Relaxed structures from a DFT study of a free-standing (011) film of 5 cation layers cut from monoclinic (P21/c) Hf0.5Zr0.5O2; Hf and Zr in alternate planes, bare

They can include metastable forms, forms that only their symmetry keeps from distorting, and reference structures, such as a clean host or a free molecule. Many lattices were held, and may come from another functional. Learned potentials proposed many of the starting structures, and made any amorphous part.

A film (5 Hf, 20 O and 5 Zr atoms), relaxed in r2SCAN+rVV10:
30
Lattice="5.1073 0 0 0.8419 7.3607 0 0 0 22.9" pbc="T T F"
O 1.179 2.691 6.989
O 3.464 0.116 7.29
O 1.656 6.288 7.621
Zr 2.125 4.231 7.819
Hf 1.778 0.897 7.862
O 4.081 4.653 8.239
O 2.812 2.457 8.843
Zr 5.051 6.497 8.856
O 0.185 1.12 9.313
O 1.086 4.495 9.544
Hf 4.568 3.058 9.575
O 3.298 7.268 9.665
O 5.753 6.518 11.039
O 3.523 3.871 11.065
Zr 1.347 0.668 11.19
O 0.653 2.69 11.366
Hf 1.703 4.666 11.598
O 3.147 1.239 12.069
O 2.852 6.245 12.225
Zr 4.194 2.848 12.921
Hf 4.654 6.786 12.917
O 5.316 4.853 13.067
O 0.362 0.797 13.312
O 2.358 3.648 13.363
O 3.955 7.303 14.685
O 4.594 3.16 14.817
Zr 1.275 3.965 15.05
Hf 1.299 0.406 15.096
O 1.507 5.923 15.604
O 1.661 2.177 15.911

A film (5 Hf, 20 O and 5 Zr atoms), relaxed in r2SCAN+rVV10:
30
Lattice="5.1073 0 0 0.8419 7.3607 0 0 0 22.7" pbc="T T F"
O 4.149 1.113 7.007
Zr 4.926 2.783 7.904
O 0.642 4.823 7.857
Hf 5.575 6.914 8.117
O 1.077 0.946 8.348
O 3.173 3.476 8.35
O 4.288 7.32 9.575
O 0.543 2.863 9.861
Zr 2.136 4.304 9.853
O 1.53 6.336 9.936
Hf 1.743 0.953 10.268
O 3.886 4.844 10.785
O 2.859 2.505 10.904
Zr 5.038 6.401 11.404
O 0.144 1.046 11.704
Hf 4.632 3.103 11.772
O 1.067 4.591 11.898
O 3.275 7.295 12.029
O 3.485 3.757 13.335
O 5.662 6.488 13.464
Zr 1.269 0.686 13.613
O 0.672 2.702 13.625
Hf 1.748 4.562 14.071
O 3.02 1.209 14.398
O 2.77 6.27 14.692
Zr 4.187 2.851 15.12
Hf 4.678 6.762 15.14
O 5.19 4.787 15.413
O 5.142 0.91 15.587
O 2.51 3.601 15.693
